Relaxed point defects in AgScO2 (P63/mmc)

Each is one defect in a periodic cell, named by the atoms that it adds and removes. Nearby atoms may have rearranged, and its site needn't be the most stable one. Unless it was free, the lattice is the bulk crystal's, which may come from another functional.

O in place of one Ag atom (Ag17O37Sc18, charge -2, atomic moments summing to 0.9 μB), loosely relaxed in r2SCAN:
72
Lattice="9.6117 0 0 4.8059 8.324 0 0 0 12.4015" pbc="T T T"
Sc 0.049 0.02 0.025
Sc 3.242 0.053 0.031
Sc 1.675 2.768 0.033
Sc 9.652 5.564 0.026
Sc 4.812 2.77 0.075
O 3.235 1.858 0.987
O 6.465 1.856 1.036
O 9.635 1.89 0.997
O 8.043 4.635 1.04
O 11.262 4.642 1.037
O 4.847 4.658 1.036
O 6.461 7.387 0.995
O 9.658 7.419 1.037
O 12.842 7.404 0.959
Ag 6.486 1.862 3.113
Ag 9.549 2.203 3.082
Ag 4.853 4.685 3.112
Ag 8.056 4.655 3.127
Ag 11.252 4.687 3.117
Ag 6.67 7.172 3.082
Ag 12.675 7.308 3.053
Ag 9.684 7.401 3.116
O 0.228 0.145 3.596
O 3.24 1.879 5.222
O 6.457 1.882 5.181
O 9.622 2.104 5.174
O 4.851 4.663 5.18
O 8.042 4.652 5.206
O 11.261 4.665 5.187
O 6.622 7.293 5.174
O 9.663 7.432 5.186
O 12.723 7.353 5.174
Sc 0.073 0.053 5.735
Sc 4.806 2.784 6.13
Sc 6.466 0.03 6.237
Sc 3.249 0.072 6.197
Sc 1.681 2.792 6.2
Sc 3.252 5.598 6.237
Sc 9.657 5.584 6.189
Sc 8.054 2.81 6.284
Sc 6.452 5.583 6.283
O 1.564 0.911 7.148
O 8.107 0.925 7.165
O 4.847 6.569 7.166
O 4.868 0.959 7.259
O 3.258 3.75 7.26
O 6.418 3.713 7.265
O 9.665 3.762 7.276
O 8.083 6.501 7.275
O 11.239 6.498 7.269
Ag 1.569 0.906 9.237
Ag 8.096 0.918 9.246
Ag 4.844 6.551 9.246
Ag 4.865 0.947 9.309
Ag 3.254 3.738 9.31
Ag 6.427 3.711 9.317
Ag 9.657 3.742 9.319
Ag 8.07 6.493 9.318
Ag 11.237 6.488 9.313
O 1.623 0.929 11.336
O 8.054 0.94 11.34
O 4.849 6.493 11.34
O 4.861 0.941 11.368
O 3.253 3.726 11.369
O 6.433 3.706 11.377
O 9.657 3.732 11.375
O 8.068 6.484 11.374
O 11.237 6.479 11.37
Sc 6.451 0.017 12.384
Sc 8.054 2.791 12.373
Sc 3.248 5.565 12.384
Sc 6.452 5.566 12.374

O in place of one Sc atom (Ag18O37Sc17, charge +1), loosely relaxed in r2SCAN:
72
Lattice="9.6117 0 0 4.8059 8.324 0 0 0 12.4015" pbc="T T T"
Sc 8.039 2.715 0.008
Sc 11.175 2.71 0.01
Sc 4.806 2.727 0.056
Sc 9.608 5.549 0.052
O 4.821 8.027 0.556
O 4.8 4.579 1.017
O 7.946 4.673 1.019
O 11.264 4.675 1.027
O 6.039 7.363 1.031
O 9.602 7.409 1.031
O 13.227 7.365 1.037
O 3.19 1.789 1.058
O 6.414 1.783 1.059
O 9.602 2.165 1.214
Ag 3.201 1.834 3.113
Ag 6.417 1.809 3.113
Ag 4.803 4.628 3.074
Ag 7.971 4.645 3.075
Ag 11.26 4.63 3.08
Ag 9.623 7.408 3.086
Ag 6.319 7.471 3.103
Ag 12.938 7.496 3.108
Ag 9.605 2.097 3.186
O 4.803 4.637 5.139
O 8.019 4.629 5.147
O 3.199 1.867 5.182
O 6.415 1.864 5.18
O 9.614 1.874 5.202
O 11.211 4.625 5.151
O 6.421 7.429 5.162
O 9.614 7.422 5.156
O 12.806 7.431 5.164
Sc 3.206 0.018 6.209
Sc 6.414 0.017 6.21
Sc 9.616 0.02 6.211
Sc 4.811 2.793 6.184
Sc 8.007 2.795 6.23
Sc 11.222 2.793 6.232
Sc 6.418 5.564 6.163
Sc 9.617 5.57 6.188
Sc 12.811 5.567 6.165
O 1.599 0.937 7.243
O 4.81 0.947 7.241
O 8.023 0.938 7.246
O 3.216 3.73 7.239
O 6.404 3.731 7.226
O 9.614 3.728 7.249
O 4.81 6.488 7.169
O 8.016 6.481 7.225
O 11.218 6.484 7.229
Ag 4.804 6.347 9.188
Ag 1.613 0.942 9.302
Ag 7.975 0.943 9.304
Ag 4.808 0.954 9.301
Ag 3.199 3.68 9.305
Ag 6.4 3.669 9.3
Ag 9.611 3.684 9.313
Ag 7.985 6.481 9.297
Ag 11.221 6.465 9.304
O 4.8 6.099 11.142
O 1.763 1.028 11.3
O 7.858 1.017 11.303
O 4.808 0.891 11.363
O 3.207 3.623 11.364
O 6.395 3.617 11.367
O 9.61 3.718 11.363
O 7.988 6.479 11.373
O 11.232 6.475 11.382
Sc 6.358 5.464 12.244
Sc 3.159 0.029 12.302
Sc 6.441 0.027 12.298
Sc 3.254 5.467 12.254

O in place of one Sc atom (Ag18O37Sc17, charge -1), loosely relaxed in r2SCAN:
72
Lattice="9.6117 0 0 4.8059 8.324 0 0 0 12.4015" pbc="T T T"
Sc 4.806 2.746 0.042
Sc 8.054 2.732 0.024
Sc 11.169 2.737 0.019
Sc 9.608 5.561 0.065
O 4.809 8.055 0.645
O 4.806 4.587 1.005
O 7.938 4.713 1.012
O 11.278 4.718 1.015
O 6.038 7.334 1.037
O 13.192 7.326 1.042
O 9.609 7.43 1.029
O 3.194 1.803 1.062
O 6.415 1.802 1.066
O 9.614 2.289 1.204
Ag 3.196 1.829 3.112
Ag 6.418 1.829 3.114
Ag 4.805 4.605 3.066
Ag 7.981 4.654 3.069
Ag 11.243 4.659 3.072
Ag 6.328 7.398 3.107
Ag 9.614 7.424 3.086
Ag 12.907 7.402 3.11
Ag 9.62 1.981 3.172
O 4.806 4.621 5.146
O 3.2 1.853 5.18
O 6.413 1.852 5.181
O 9.614 1.851 5.212
O 8.015 4.618 5.152
O 11.211 4.619 5.152
O 6.426 7.415 5.167
O 9.614 7.412 5.163
O 12.799 7.416 5.168
Sc 3.209 0.006 6.212
Sc 6.409 0.006 6.215
Sc 9.613 0.011 6.207
Sc 1.605 2.78 6.219
Sc 4.808 2.782 6.19
Sc 8.012 2.779 6.219
Sc 6.419 5.551 6.168
Sc 9.615 5.554 6.178
Sc 12.807 5.552 6.17
O 1.602 0.924 7.233
O 4.809 0.937 7.231
O 8.018 0.924 7.235
O 3.212 3.714 7.219
O 6.407 3.715 7.218
O 9.614 3.719 7.23
O 4.809 6.477 7.152
O 8.017 6.471 7.218
O 11.214 6.472 7.222
Ag 4.803 6.403 9.187
Ag 1.614 0.948 9.304
Ag 4.807 0.926 9.307
Ag 8.002 0.946 9.306
Ag 3.205 3.657 9.3
Ag 6.406 3.655 9.299
Ag 9.61 3.73 9.307
Ag 7.999 6.484 9.299
Ag 11.225 6.486 9.301
O 4.805 6.127 11.151
O 1.768 1.044 11.313
O 7.839 1.043 11.312
O 4.805 0.895 11.382
O 3.215 3.626 11.368
O 6.395 3.624 11.366
O 9.611 3.75 11.361
O 7.992 6.498 11.376
O 11.228 6.497 11.378
Sc 3.257 5.482 12.23
Sc 6.354 5.479 12.225
Sc 3.153 0.042 12.308
Sc 6.453 0.043 12.308

O in place of one Sc atom (Ag18O37Sc17, charge -3), loosely relaxed in r2SCAN:
72
Lattice="9.6117 0 0 4.8059 8.324 0 0 0 12.4015" pbc="T T T"
Sc 9.635 5.557 0.037
O 13.273 7.609 0.447
O 8.027 4.639 1.005
O 11.24 4.599 0.987
O 9.608 7.415 0.994
O 6.435 1.833 1.056
O 3.241 1.856 1.053
O 9.634 2.099 1.122
O 4.809 4.64 1.063
O 6.636 7.29 1.115
O 12.247 7.094 1.388
Ag 11.233 4.607 3.044
Ag 9.604 7.424 3.048
Ag 3.234 1.866 3.092
Ag 6.429 1.852 3.096
Ag 9.643 1.898 3.101
Ag 4.817 4.639 3.099
Ag 8.035 4.642 3.051
Ag 6.461 7.404 3.09
Ag 12.742 7.365 3.292
O 8.033 4.645 5.143
O 3.236 1.879 5.174
O 6.421 1.868 5.181
O 9.644 1.86 5.172
O 4.819 4.639 5.18
O 11.254 4.649 5.152
O 6.428 7.432 5.165
O 9.646 7.431 5.155
O 12.853 7.431 5.289
Sc 0.046 0.033 6.223
Sc 3.23 0.021 6.175
Sc 6.423 0.026 6.232
Sc 1.624 2.801 6.18
Sc 4.833 2.799 6.215
Sc 8.04 2.803 6.173
Sc 3.227 5.564 6.231
Sc 6.438 5.572 6.169
Sc 9.638 5.569 6.157
O 4.82 0.947 7.228
O 1.644 0.956 7.206
O 8.044 0.967 7.185
O 3.223 3.716 7.229
O 6.444 3.728 7.22
O 9.637 3.732 7.197
O 4.855 6.494 7.182
O 8.043 6.493 7.189
O 11.215 6.484 7.223
Ag 7.961 1.018 9.224
Ag 4.858 6.379 9.217
Ag 1.674 0.964 9.278
Ag 4.817 0.951 9.323
Ag 3.233 3.692 9.325
Ag 6.437 3.716 9.346
Ag 9.63 3.72 9.286
Ag 8.035 6.48 9.281
Ag 11.216 6.472 9.297
O 7.738 1.18 11.173
O 4.885 6.081 11.156
O 1.814 1.034 11.265
O 9.641 3.723 11.329
O 8.049 6.471 11.325
O 11.209 6.462 11.333
O 4.831 0.938 11.374
O 3.232 3.698 11.375
O 6.433 3.706 11.414
Sc 6.514 0.024 12.322
Sc 3.277 5.603 12.337
Sc 3.15 0.001 12.389
Sc 1.586 2.703 12.391
Sc 8.073 2.736 12.395
Sc 4.836 2.785 12.376
Sc 6.394 5.622 12.389

O in place of one Sc atom (Ag18O37Sc17, charge -5), relaxed in r2SCAN:
72
Lattice="9.6117 0 0 4.8059 8.324 0 0 0 12.4015" pbc="T T T"
Sc 12.86 5.692 0.219
Sc 11.383 8.273 0.236
Sc 9.787 5.66 0.352
O 11.337 4.336 0.932
O 13.216 7.612 0.872
O 9.427 7.667 0.925
O 3.185 1.839 0.951
O 6.619 7.297 1.044
O 6.412 1.895 1.075
O 9.623 2.081 1.053
O 4.854 4.6 1.077
O 8.06 4.653 1.056
O 11.238 6.5 1.844
Ag 3.21 1.857 3.004
Ag 9.651 1.89 3.044
Ag 11.329 4.51 3.036
Ag 6.464 7.414 3.036
Ag 13.059 7.531 2.958
Ag 9.561 7.568 3.034
Ag 6.442 1.893 3.102
Ag 4.86 4.631 3.105
Ag 8.043 4.642 3.089
O 3.282 1.899 5.126
O 9.639 1.896 5.146
O 6.46 7.397 5.14
O 12.857 7.42 5.13
O 6.465 1.888 5.187
O 4.865 4.654 5.188
O 8.06 4.652 5.184
O 11.268 4.669 5.17
O 9.678 7.419 5.17
Sc 0.041 0.023 6.104
Sc 3.264 0.029 6.104
Sc 1.657 2.815 6.114
Sc 6.471 0.018 6.175
Sc 4.857 2.805 6.207
Sc 8.071 2.804 6.213
Sc 3.249 5.592 6.182
Sc 6.464 5.586 6.209
Sc 9.676 5.583 6.189
O 1.654 0.953 7.085
O 4.852 0.946 7.182
O 8.082 0.939 7.189
O 3.248 3.727 7.194
O 6.463 3.731 7.23
O 9.68 3.727 7.206
O 4.856 6.529 7.188
O 8.07 6.521 7.199
O 11.271 6.51 7.241
Ag 1.654 0.955 9.132
Ag 4.854 0.957 9.282
Ag 7.97 0.95 9.283
Ag 3.257 3.729 9.297
Ag 6.443 3.72 9.338
Ag 9.642 3.765 9.302
Ag 4.812 6.424 9.279
Ag 8.083 6.464 9.296
Ag 11.263 6.504 9.386
O 1.723 1.003 11.098
O 4.804 6.143 11.247
O 4.815 0.972 11.303
O 7.729 1.079 11.252
O 3.243 3.708 11.322
O 9.603 3.776 11.327
O 8.071 6.428 11.322
O 6.43 3.709 11.386
O 11.251 6.494 11.456
Sc 3.096 0.006 12.233
Sc 1.55 2.677 12.247
Sc 4.789 2.76 12.317
Sc 8.07 2.737 12.356
Sc 6.409 5.618 12.36

O in place of one Sc atom (Ag18O37Sc17, charge -2, atomic moments summing to 0.9 μB), loosely relaxed in r2SCAN:
72
Lattice="9.6117 0 0 4.8059 8.324 0 0 0 12.4015" pbc="T T T"
Sc 1.563 2.696 0.004
Sc 8.057 2.736 0.034
Sc 4.818 2.777 0.002
Sc 9.612 5.546 0.031
Sc 6.402 5.604 0.033
Sc 7.927 8.322 0.002
O 13.335 7.691 0.269
O 6.414 1.805 1.049
O 4.775 4.645 1.048
O 8.019 4.626 1.025
O 11.244 4.635 0.988
O 9.641 7.413 0.989
O 3.225 1.857 1.058
O 9.617 2.105 1.146
O 6.635 7.271 1.145
O 12.445 7.182 1.289
Ag 11.243 4.632 3.048
Ag 9.631 7.42 3.049
Ag 6.423 1.843 3.095
Ag 3.23 1.866 3.1
Ag 9.643 1.901 3.129
Ag 4.809 4.639 3.095
Ag 8.03 4.639 3.074
Ag 6.47 7.401 3.128
Ag 12.866 7.434 3.239
O 11.252 4.643 5.148
O 9.644 7.428 5.148
O 3.239 1.873 5.176
O 6.431 1.873 5.173
O 9.647 1.86 5.191
O 4.834 4.638 5.173
O 8.034 4.641 5.156
O 6.431 7.429 5.19
O 12.862 7.429 5.255
Sc 0.048 0.031 6.233
Sc 3.237 0.021 6.192
Sc 6.428 0.024 6.207
Sc 1.633 2.798 6.191
Sc 4.838 2.797 6.208
Sc 8.041 2.802 6.187
Sc 3.232 5.56 6.208
Sc 6.444 5.568 6.186
Sc 9.641 5.57 6.162
O 4.835 0.945 7.226
O 1.646 0.953 7.226
O 8.041 0.959 7.194
O 3.233 3.72 7.226
O 6.443 3.723 7.24
O 9.644 3.731 7.208
O 4.849 6.489 7.193
O 8.05 6.491 7.208
O 11.229 6.487 7.207
Ag 7.958 1.026 9.227
Ag 4.867 6.383 9.226
Ag 4.797 0.948 9.309
Ag 1.666 0.961 9.299
Ag 3.219 3.679 9.309
Ag 9.629 3.716 9.295
Ag 8.033 6.48 9.294
Ag 11.202 6.466 9.275
Ag 6.429 3.711 9.355
O 7.741 1.149 11.183
O 4.87 6.119 11.18
O 1.778 1.022 11.293
O 9.618 3.709 11.346
O 8.024 6.469 11.344
O 11.188 6.456 11.319
O 4.8 0.94 11.363
O 3.218 3.68 11.363
O 6.419 3.702 11.42
Sc 6.421 0.023 12.269
Sc 3.234 5.543 12.269

O in place of one Sc atom (Ag18O37Sc17, charge -4, atomic moments summing to 0.9 μB), loosely relaxed in r2SCAN:
72
Lattice="9.6117 0 0 4.8059 8.324 0 0 0 12.4015" pbc="T T T"
Sc 9.596 5.547 0.052
Sc 12.806 5.673 0.166
Sc 11.314 8.249 0.184
O 13.284 7.631 0.775
O 9.427 7.425 0.943
O 3.165 1.827 1.013
O 11.165 4.479 0.954
O 7.977 4.609 0.996
O 6.371 1.848 1.08
O 9.585 2.09 1.084
O 4.783 4.593 1.079
O 6.594 7.262 1.074
O 11.63 6.794 1.803
Ag 8.042 4.642 3.043
Ag 11.23 4.625 3.03
Ag 9.612 7.408 3.028
Ag 13.315 7.655 2.964
Ag 3.232 1.865 3.058
Ag 6.429 1.896 3.107
Ag 9.671 1.974 3.074
Ag 4.851 4.62 3.106
Ag 6.557 7.389 3.07
O 8.078 4.659 5.149
O 11.293 4.67 5.149
O 12.903 7.446 5.144
O 3.296 1.901 5.156
O 6.471 1.898 5.185
O 9.679 1.903 5.155
O 4.88 4.651 5.183
O 6.491 7.429 5.155
O 9.693 7.443 5.152
Sc 0.068 0.038 6.144
Sc 3.289 0.042 6.157
Sc 6.494 0.029 6.167
Sc 1.681 2.824 6.158
Sc 4.876 2.813 6.239
Sc 8.087 2.816 6.192
Sc 3.273 5.606 6.168
Sc 6.485 5.592 6.184
Sc 9.695 5.595 6.156
O 1.679 0.967 7.148
O 4.882 0.952 7.221
O 8.095 0.962 7.188
O 3.266 3.748 7.221
O 6.49 3.746 7.226
O 9.691 3.749 7.187
O 4.884 6.526 7.181
O 8.094 6.515 7.181
O 11.288 6.515 7.22
Ag 1.674 0.97 9.207
Ag 4.862 0.932 9.332
Ag 7.965 0.947 9.27
Ag 3.237 3.737 9.332
Ag 6.431 3.712 9.33
Ag 9.631 3.73 9.268
Ag 4.805 6.417 9.259
Ag 8.042 6.47 9.259
Ag 11.276 6.511 9.344
O 1.746 1.023 11.183
O 7.693 1.046 11.239
O 4.751 6.12 11.224
O 9.559 3.712 11.298
O 7.985 6.42 11.286
O 4.805 0.908 11.38
O 3.187 3.705 11.379
O 6.376 3.678 11.382
O 11.206 6.471 11.406
Sc 4.763 2.75 12.335
Sc 11.144 2.688 12.329
Sc 7.889 8.309 12.311
Sc 8.011 2.681 12.358
Sc 6.326 5.597 12.36

Ag in place of one O atom (Ag19O35Sc18, charge +1), loosely relaxed in r2SCAN:
72
Lattice="9.6117 0 0 4.8059 8.324 0 0 0 12.4015" pbc="T T T"
Sc 6.372 5.523 0.038
Sc 7.971 8.29 0.002
Sc 1.626 2.785 0.123
O 6.362 1.834 0.982
O 4.763 4.596 1.022
O 7.951 4.574 0.968
O 6.33 7.371 0.954
O 9.576 7.374 1.02
O 12.792 7.367 0.975
O 3.226 1.804 1.056
O 11.188 4.662 1.056
Ag 8.646 1.239 1.932
Ag 3.404 1.802 3.132
Ag 6.257 1.929 3.096
Ag 8.071 4.475 3.067
Ag 4.807 4.618 3.093
Ag 11.272 4.836 3.131
Ag 12.811 7.196 3.098
Ag 9.579 7.381 3.094
Ag 6.296 7.539 3.059
Ag 10.388 2.33 3.29
O 4.808 4.624 5.149
O 8.047 4.613 5.147
O 6.417 7.434 5.14
O 3.204 1.872 5.193
O 6.415 1.863 5.157
O 11.232 4.612 5.192
O 9.62 7.401 5.153
O 12.831 7.395 5.155
O 9.66 1.878 5.297
Sc 6.433 5.563 6.13
Sc 0.019 0.024 6.197
Sc 3.216 0.005 6.196
Sc 6.421 0.005 6.177
Sc 4.823 2.783 6.208
Sc 8.041 2.778 6.204
Sc 3.22 5.56 6.209
Sc 9.624 5.557 6.204
Sc 1.61 2.779 6.325
O 4.826 0.927 7.221
O 7.999 0.917 7.228
O 6.425 3.727 7.194
O 4.84 6.477 7.189
O 8.015 6.478 7.208
O 11.228 6.49 7.225
O 1.643 0.901 7.287
O 3.246 3.724 7.27
O 9.614 3.745 7.293
Ag 6.372 3.717 9.239
Ag 4.806 6.421 9.23
Ag 4.789 0.905 9.282
Ag 7.987 0.915 9.28
Ag 3.183 3.686 9.332
Ag 7.997 6.462 9.278
Ag 11.189 6.462 9.284
Ag 1.596 0.944 9.351
Ag 9.621 3.677 9.359
O 6.306 3.7 11.305
O 4.76 6.364 11.295
O 4.756 0.898 11.353
O 7.994 0.916 11.36
O 1.531 0.978 11.449
O 3.115 3.645 11.416
O 7.97 6.448 11.359
O 11.169 6.438 11.355
O 9.619 3.602 11.46
Sc 4.79 8.166 12.15
Sc 7.867 2.831 12.194
Sc 4.752 2.744 12.387
Sc 9.564 5.529 12.398
Sc 12.767 5.512 12.393
Sc 11.152 8.286 12.355

Ag in place of one O atom (Ag19O35Sc18, charge +3), loosely relaxed in r2SCAN:
72
Lattice="9.6117 0 0 4.8059 8.324 0 0 0 12.4015" pbc="T T T"
Sc 6.375 0.05 0.009
Sc 6.374 5.609 0.029
Sc 4.779 2.822 0.063
Sc 12.773 5.607 0.056
O 3.098 1.931 1.007
O 6.416 1.924 1.032
O 11.179 4.594 0.972
O 4.774 4.683 1.048
O 7.965 4.667 0.996
O 9.572 7.45 1.023
O 6.293 7.516 1.011
O 12.858 7.491 0.975
Ag 0.991 1.283 2.163
Ag 11.225 4.542 3.044
Ag 7.833 4.95 3.043
Ag 6.391 1.832 3.105
Ag 3.443 1.958 3.112
Ag 4.778 4.62 3.104
Ag 6.305 7.197 3.119
Ag 9.623 7.417 3.094
Ag 12.855 7.485 3.063
Ag 9.005 2.755 3.525
O 8.028 4.53 5.095
O 11.213 4.531 5.104
O 4.828 4.552 5.136
O 9.626 7.339 5.138
O 12.835 7.351 5.124
O 3.237 1.783 5.153
O 6.459 1.801 5.162
O 9.637 1.751 5.22
O 6.426 7.321 5.152
Sc 3.21 5.486 6.136
Sc 1.632 2.698 6.21
Sc 4.826 2.704 6.188
Sc 6.427 5.478 6.181
Sc 9.635 5.489 6.174
Sc 4.822 8.245 6.2
Sc 8.037 8.257 6.203
Sc 11.229 8.254 6.174
Sc 8.021 2.688 6.338
O 1.634 0.85 7.226
O 4.833 0.861 7.226
O 6.418 3.648 7.233
O 3.223 3.65 7.187
O 9.64 3.659 7.234
O 4.816 6.39 7.178
O 8.033 6.394 7.205
O 11.233 6.402 7.193
O 8.017 0.832 7.255
Ag 3.241 3.728 9.233
Ag 4.788 6.414 9.222
Ag 1.584 0.932 9.279
Ag 4.805 0.922 9.297
Ag 7.992 0.929 9.307
Ag 6.364 3.716 9.282
Ag 9.595 3.698 9.296
Ag 8.002 6.465 9.276
Ag 11.204 6.465 9.273
O 3.274 3.8 11.308
O 4.771 6.416 11.297
O 1.527 0.999 11.378
O 4.778 0.995 11.392
O 8.009 1.027 11.4
O 9.56 3.69 11.399
O 6.317 3.783 11.355
O 7.958 6.53 11.371
O 11.194 6.524 11.379
Sc 1.715 2.924 12.096
Sc 4.747 8.206 12.087
Sc 7.837 2.908 12.242
Sc 3.195 0.045 12.349
Sc 9.583 5.613 12.371

Ag in place of one O atom (Ag19O35Sc18, charge -1), loosely relaxed in r2SCAN:
72
Lattice="9.6117 0 0 4.8059 8.324 0 0 0 12.4015" pbc="T T T"
Sc 4.854 2.658 0.001
Sc 11.253 8.22 0.002
O 8.043 4.505 0.767
O 6.454 7.251 0.922
O 3.279 1.741 1.009
O 6.451 1.757 0.961
O 4.842 4.53 0.958
O 11.293 4.54 0.975
O 9.657 7.287 0.99
O 12.859 7.264 0.973
Ag 9.635 1.553 2.102
Ag 7.411 5.271 2.858
Ag 3.151 1.842 3.08
Ag 6.632 2.088 3.076
Ag 4.742 4.582 3.055
Ag 11.384 4.711 3.064
Ag 9.543 7.241 3.091
Ag 12.858 7.42 3.057
Ag 6.253 7.694 3.063
Ag 9.043 3.47 3.689
O 3.173 1.884 5.145
O 4.764 4.652 5.14
O 12.803 7.44 5.133
O 6.428 1.894 5.207
O 11.198 4.663 5.167
O 9.598 7.417 5.177
O 6.381 7.472 5.166
O 9.58 1.896 5.279
O 8.025 4.627 5.397
Sc 4.795 2.803 6.146
Sc 6.4 5.587 6.124
Sc 3.188 0.037 6.18
Sc 6.39 0.039 6.15
Sc 9.596 0.058 6.177
Sc 11.193 2.796 6.204
Sc 12.799 5.584 6.179
Sc 9.594 5.594 6.258
Sc 7.993 2.802 6.37
O 1.613 0.954 7.245
O 4.792 0.963 7.203
O 3.202 3.735 7.208
O 6.319 3.75 7.238
O 4.793 6.503 7.178
O 11.226 6.523 7.232
O 7.976 6.552 7.229
O 7.973 0.899 7.275
O 9.66 3.744 7.315
Ag 4.804 6.425 9.215
Ag 8.027 0.838 9.316
Ag 1.621 0.899 9.308
Ag 4.812 0.888 9.272
Ag 3.221 3.648 9.265
Ag 9.706 3.626 9.346
Ag 6.331 3.653 9.259
Ag 8.021 6.5 9.266
Ag 11.245 6.462 9.283
O 4.848 0.817 11.346
O 3.245 3.575 11.337
O 6.398 3.555 11.29
O 4.831 6.337 11.269
O 8.074 6.413 11.304
O 11.259 6.381 11.335
O 8.096 0.812 11.379
O 1.614 0.854 11.391
O 9.715 3.508 11.396
Sc 7.974 2.708 12.273
Sc 3.246 5.444 12.35
Sc 6.469 5.438 12.3
Sc 4.865 8.121 12.279
Sc 1.723 2.694 12.373
Sc 9.653 5.432 12.366
Sc 8.061 8.21 12.384

Ag in place of one O atom (Ag19O35Sc18, charge +2, atomic moments summing to 0.7 μB), relaxed in r2SCAN:
72
Lattice="9.6117 0 0 4.8059 8.324 0 0 0 12.4015" pbc="T T T"
Sc 4.774 2.754 0.025
Sc 9.58 5.539 0.003
Sc 12.785 5.53 0.027
Sc 7.986 8.3 0.006
Sc 6.389 5.537 0.063
O 3.201 1.833 1.048
O 6.418 1.852 0.997
O 7.976 4.549 0.981
O 4.779 4.607 1.043
O 11.2 4.628 1.047
O 6.324 7.407 0.977
O 9.592 7.385 1.028
O 12.828 7.406 0.993
Ag 8.564 1.225 2.013
Ag 3.394 1.807 3.119
Ag 6.215 1.957 3.114
Ag 8.06 4.487 3.068
Ag 4.805 4.619 3.106
Ag 11.272 4.813 3.117
Ag 12.817 7.165 3.115
Ag 9.588 7.384 3.101
Ag 6.313 7.514 3.066
Ag 10.397 2.313 3.324
O 8.033 4.603 5.134
O 6.403 7.425 5.133
O 3.191 1.862 5.175
O 6.397 1.852 5.162
O 4.797 4.617 5.151
O 11.22 4.603 5.172
O 9.611 7.396 5.152
O 12.814 7.384 5.161
O 9.633 1.858 5.262
Sc 6.42 5.553 6.137
Sc 0.003 0.004 6.202
Sc 4.81 2.774 6.211
Sc 8.018 2.771 6.203
Sc 9.612 5.55 6.196
Sc 3.207 5.55 6.21
Sc 8.012 8.32 6.195
Sc 11.212 8.319 6.193
Sc 1.603 2.774 6.319
O 4.809 0.921 7.228
O 7.995 0.914 7.227
O 6.415 3.719 7.194
O 4.828 6.467 7.193
O 8.005 6.469 7.208
O 11.214 6.474 7.229
O 1.624 0.9 7.269
O 3.227 3.711 7.259
O 9.604 3.727 7.271
Ag 6.366 3.726 9.24
Ag 4.809 6.416 9.236
Ag 1.596 0.938 9.33
Ag 4.788 0.911 9.29
Ag 7.997 0.918 9.279
Ag 3.205 3.698 9.312
Ag 9.619 3.684 9.334
Ag 7.996 6.462 9.284
Ag 11.194 6.458 9.291
O 6.301 3.727 11.312
O 4.779 6.357 11.306
O 4.771 0.918 11.372
O 8.015 0.926 11.37
O 1.544 0.972 11.431
O 9.623 3.622 11.435
O 3.178 3.683 11.394
O 11.193 6.445 11.373
O 7.978 6.455 11.38
Sc 7.863 2.851 12.141
Sc 4.803 8.153 12.123
Sc 11.159 8.291 12.349
Sc 1.678 2.816 12.388

Ag in place of one O atom (Ag19O35Sc18, charge -2, atomic moments summing to 0.7 μB), loosely relaxed in r2SCAN:
72
Lattice="9.6117 0 0 4.8059 8.324 0 0 0 12.4015" pbc="T T T"
Sc 4.866 2.638 0.013
Sc 4.894 8.104 0.037
O 8.023 4.527 0.785
O 6.529 7.162 0.827
O 4.88 4.514 0.938
O 3.283 1.72 0.973
O 6.444 1.712 0.983
O 11.307 4.502 0.956
O 12.832 7.22 0.978
O 9.683 7.275 0.987
Ag 9.68 1.736 2.123
Ag 7.429 5.788 2.675
Ag 4.856 4.647 3.049
Ag 3.117 1.772 3.063
Ag 6.511 1.82 3.087
Ag 11.273 4.581 3.055
Ag 9.707 7.379 3.092
Ag 12.826 7.415 3.074
Ag 5.95 7.96 3.224
Ag 8.663 3.622 3.515
O 4.791 4.658 5.149
O 3.186 1.871 5.15
O 6.423 1.873 5.194
O 11.202 4.66 5.157
O 9.619 7.44 5.182
O 12.786 7.443 5.173
O 9.563 1.906 5.274
O 6.411 7.427 5.321
O 7.996 4.64 5.369
Sc 4.793 2.806 6.135
Sc 3.192 0.036 6.208
Sc 6.398 0.034 6.207
Sc 9.603 0.06 6.187
Sc 11.183 2.794 6.163
Sc 6.402 5.586 6.203
Sc 9.601 5.588 6.205
Sc 12.804 5.582 6.165
Sc 8.016 2.799 6.328
O 4.802 0.976 7.227
O 3.201 3.731 7.188
O 6.331 3.715 7.248
O 4.76 6.495 7.216
O 8.029 6.532 7.243
O 11.215 6.503 7.234
O 7.98 0.92 7.302
O 1.615 0.983 7.257
O 9.659 3.754 7.283
Ag 3.237 3.643 9.244
Ag 4.772 6.433 9.246
Ag 1.615 0.891 9.316
Ag 4.828 0.884 9.283
Ag 6.352 3.596 9.263
Ag 9.695 3.624 9.317
Ag 11.249 6.429 9.281
Ag 8.093 6.478 9.254
Ag 8.062 0.845 9.357
O 4.871 0.797 11.339
O 6.431 3.489 11.29
O 3.271 3.554 11.316
O 11.268 6.344 11.328
O 4.808 6.364 11.29
O 8.145 6.372 11.266
O 1.612 0.819 11.393
O 8.136 0.798 11.427
O 9.698 3.508 11.371
Sc 6.484 5.419 12.185
Sc 1.719 2.667 12.32
Sc 8.018 2.684 12.349
Sc 3.263 5.413 12.359
Sc 9.669 5.403 12.385
Sc 8.064 8.183 12.367
Sc 11.277 8.188 12.363
